Relaxed structures: In0.625Al0.0625Ga0.3125As0.8125P0.1875/InP on InP(110)

Each layer is strained to the substrate's lattice, and an alloy is one quasirandom cell.

Bulk In0.625Al0.0625Ga0.3125As0.8125P0.1875, strained in its (110) plane (1 Al, 13 As, 5 Ga, 10 In and 3 P atoms), relaxed in r2SCAN+rVV10:
32
Lattice="8.3226 0 0 0 11.77 0 0 0 8.3259" pbc="T T T"
As 2.059 4.267 0.926
As 6.263 4.27 0.924
Ga 4.165 0.034 0.991
In 8.321 0.09 0.959
In 4.166 5.82 1.006
In 8.316 5.88 0.964
As 2.174 10.386 1.023
As 6.149 10.382 1.025
As 4.169 1.285 3.123
As 8.313 7.368 3.125
As 8.315 1.399 3.231
In 2.113 2.89 3.158
In 6.21 2.904 3.15
As 4.172 7.245 3.245
In 2.112 8.888 3.174
In 6.212 8.927 3.213
Al 4.21 0.008 5.238
As 2.067 10.511 5.239
P 6.255 10.507 5.242
Ga 8.276 0.072 5.278
As 2.168 4.383 5.31
As 6.155 4.384 5.31
Ga 4.162 5.814 5.259
In 0 5.874 5.274
P 8.314 1.56 7.164
Ga 2.067 2.847 7.236
Ga 6.255 2.857 7.242
As 4.17 7.309 7.179
In 2.074 8.852 7.249
In 6.247 8.891 7.214
As 4.169 1.456 7.268
P 8.312 7.423 7.278

A superlattice of the two layers (2 Al, 26 As, 10 Ga, 52 In and 38 P atoms), relaxed in r2SCAN:
128
Lattice="8.3226 0 0 0 11.77 0 0 0 33.2972" pbc="T T T"
In 0 0.021 1.033
Ga 4.163 0.029 0.994
As 6.241 4.4 1.027
In 8.321 5.954 1.012
As 2.189 10.349 0.999
As 6.135 10.348 1.016
As 2.082 4.397 1.051
In 4.163 5.959 1.057
As 4.171 1.3 3.127
As 8.312 1.43 3.25
In 2.121 2.917 3.205
In 6.2 2.939 3.185
As 8.311 7.441 3.167
In 2.117 8.942 3.213
As 4.173 7.317 3.319
In 6.207 8.983 3.26
Al 4.21 0.058 5.264
Ga 8.271 0.133 5.318
Ga 4.162 5.85 5.305
In 8.321 5.909 5.29
As 2.064 10.569 5.271
P 6.256 10.563 5.283
As 2.167 4.416 5.354
As 6.154 4.414 5.351
P 8.313 1.607 7.212
As 4.169 7.351 7.219
In 6.25 8.931 7.248
As 4.167 1.506 7.292
Ga 2.063 2.896 7.286
Ga 6.256 2.902 7.292
P 8.312 7.458 7.298
In 2.07 8.896 7.274
In -0.001 0.123 9.326
Ga 4.163 0.08 9.331
As 2.057 4.312 9.302
As 6.262 4.315 9.299
In 8.316 5.927 9.321
In 4.164 5.866 9.373
As 2.177 10.424 9.382
As 6.146 10.424 9.384
As 4.168 1.321 11.461
In 2.113 2.926 11.531
In 6.209 2.941 11.524
As 8.314 7.431 11.472
In 2.115 8.945 11.55
As 8.315 1.434 11.598
As 4.171 7.296 11.603
In 6.209 8.979 11.58
Al 4.211 0.056 13.574
Ga 8.272 0.113 13.648
In 0 5.928 13.607
Ga 4.162 5.87 13.616
As 2.069 10.544 13.636
P 6.253 10.539 13.626
As 2.162 4.438 13.67
As 6.16 4.438 13.674
As 4.169 1.564 15.533
P 8.312 1.595 15.542
Ga 2.049 2.924 15.615
Ga 6.271 2.937 15.629
As 4.17 7.343 15.552
In 6.266 8.916 15.606
P 8.31 7.412 15.654
In 2.054 8.875 15.652
In -0.001 0.058 17.628
P 2.061 4.284 17.571
P 6.26 4.285 17.587
In 4.163 5.752 17.634
In 8.319 5.81 17.637
In 4.16 0.009 17.672
P 2.068 10.331 17.72
P 6.253 10.332 17.703
In 2.075 2.908 19.729
In 6.247 2.903 19.736
P 0.002 7.285 19.723
P 4.16 7.282 19.694
In 2.078 8.773 19.734
In 6.245 8.77 19.719
P 0.001 1.443 19.759
P 4.16 1.45 19.767
P 2.083 4.382 21.808
P 6.24 4.382 21.81
In 0 5.847 21.827
In 4.162 5.856 21.811
P 2.085 10.238 21.82
P 6.239 10.236 21.809
In 0 11.706 21.812
In 4.162 11.717 21.825
P 0.001 1.421 23.886
P 4.163 1.419 23.909
In 2.083 2.894 23.881
In 6.242 2.894 23.883
P 0 7.316 23.907
P 4.162 7.314 23.9
In 2.083 8.783 23.906
In 6.241 8.785 23.901
P 2.082 4.365 25.967
P 6.243 4.365 25.966
In 0.001 5.836 25.981
In 4.163 5.836 25.976
P 2.081 10.259 25.979
P 6.243 10.258 25.979
In 0.001 11.731 25.977
In 4.163 11.73 26.004
In 2.081 8.776 28.047
P 0.001 1.433 28.057
P 4.163 1.433 28.092
In 2.082 2.902 28.053
In 6.243 2.902 28.05
P 0.001 7.3 28.067
P 4.163 7.306 28.06
In 6.244 8.778 28.051
P 2.086 4.361 30.144
P 6.239 4.361 30.139
In 4.162 5.833 30.145
P 2.082 10.269 30.107
P 6.243 10.267 30.118
In 0.001 11.731 30.138
In 0.001 5.834 30.159
In 4.162 11.73 30.182
P 0.002 1.438 32.216
In 2.098 2.877 32.215
In 6.227 2.87 32.204
P 4.16 7.326 32.209
P 0.003 7.364 32.202
In 2.099 8.808 32.178
In 6.226 8.802 32.191
P 4.161 1.372 32.325
